Relaxed surfaces of InGaO3 (P63/mmc)

Miller indices refer to the conventional cell with roughly a = 3.3 Å, c = 12.0 Å. A slab's termination, or an adsorbate's site, needn't be the most stable one. Unless it was free, the lattice is the bulk crystal's, which may come from another functional.

A (10-10) slab with H added as an adsorbate (Ga12HIn12O36), relaxed in r2SCAN with the first 34 atoms held:
61
Lattice="6.6418 0 0 0 12.0451 0 0 0 22.0093" pbc="T T F"
O 0 7.19 5.796
O 3.321 7.19 5.796
O 0 10.877 5.796
O 3.321 10.877 5.796
Ga 0 9.034 6.068
Ga 3.321 9.034 6.068
In 1.66 6.17 6.837
In 4.981 6.17 6.837
In 1.66 11.898 6.837
In 4.981 11.898 6.837
O 1.66 9.034 6.937
O 4.981 9.034 6.937
O 1.66 3.011 6.995
O 4.981 3.011 6.995
O 0 0.915 7.704
O 3.321 0.915 7.704
O 0 5.107 7.704
O 3.321 5.107 7.704
Ga 0 3.011 7.753
Ga 3.321 3.011 7.753
O 1.66 7.076 8.796
O 4.981 7.076 8.796
Ga 1.66 9.034 8.796
Ga 4.981 9.034 8.796
O 1.66 10.992 8.796
O 4.981 10.992 8.796
In 0 0 9.755
In 3.321 0 9.755
O 0 3.011 9.755
O 3.321 3.011 9.755
In 0 6.023 9.755
In 3.321 6.023 9.755
O 0 9.034 9.755
O 3.321 9.034 9.755
O 4.981 1.072 10.62
Ga 1.66 3.007 10.573
Ga 4.981 3.027 10.566
O 1.66 1.032 10.695
O 1.661 4.981 10.657
O 4.981 4.969 10.677
Ga 0.078 9.021 11.692
Ga 3.243 9.022 11.692
O 3.332 7 11.783
O 6.631 7 11.783
O 3.392 11.077 11.822
O 6.571 11.077 11.822
O 4.981 2.956 12.476
O 1.66 3.062 12.458
In 4.981 0.35 12.63
In 1.661 5.851 12.642
O 4.981 8.943 12.612
O 1.66 9.095 12.583
In 1.66 0.088 12.664
In 4.981 5.846 12.654
H 4.981 9.686 13.226
Ga 0.018 3.025 13.366
Ga 3.303 3.025 13.366
O 0.037 1.183 13.677
O 3.284 1.183 13.677
O 3.328 4.868 13.663
O 6.635 4.868 13.663

A (10-10) slab with H added as an adsorbate (Ga12HIn12O36), relaxed in HSE06+D4 with the first 34 atoms held:
61
Lattice="6.6418 0 0 0 12.0451 0 0 0 22.0093" pbc="T T F"
O 0 7.19 5.796
O 3.321 7.19 5.796
O 0 10.877 5.796
O 3.321 10.877 5.796
Ga 0 9.034 6.068
Ga 3.321 9.034 6.068
In 1.66 6.17 6.837
In 4.981 6.17 6.837
In 1.66 11.898 6.837
In 4.981 11.898 6.837
O 1.66 9.034 6.937
O 4.981 9.034 6.937
O 1.66 3.011 6.995
O 4.981 3.011 6.995
O 0 0.915 7.704
O 3.321 0.915 7.704
O 0 5.107 7.704
O 3.321 5.107 7.704
Ga 0 3.011 7.753
Ga 3.321 3.011 7.753
O 1.66 7.076 8.796
O 4.981 7.076 8.796
Ga 1.66 9.034 8.796
Ga 4.981 9.034 8.796
O 1.66 10.992 8.796
O 4.981 10.992 8.796
In 0 0 9.755
In 3.321 0 9.755
O 0 3.011 9.755
O 3.321 3.011 9.755
In 0 6.023 9.755
In 3.321 6.023 9.755
O 0 9.034 9.755
O 3.321 9.034 9.755
O 4.981 1.068 10.595
Ga 1.66 3.006 10.558
Ga 4.981 3.027 10.551
O 1.66 4.985 10.63
O 4.981 4.973 10.647
O 1.66 1.029 10.666
Ga 0.08 9.022 11.679
Ga 3.241 9.022 11.679
O 3.333 6.997 11.755
O 6.63 6.997 11.754
O 3.386 11.078 11.791
O 6.576 11.078 11.791
O 4.981 2.962 12.445
O 1.66 3.064 12.43
In 1.66 0.1 12.63
In 4.981 0.349 12.597
In 1.66 5.846 12.606
In 4.981 5.839 12.615
O 4.981 8.948 12.582
O 1.66 9.084 12.558
H 4.981 9.674 13.21
Ga 0.017 3.026 13.331
Ga 3.304 3.026 13.331
O 0.035 1.181 13.621
O 3.286 1.181 13.62
O 3.327 4.875 13.604
O 6.635 4.875 13.604
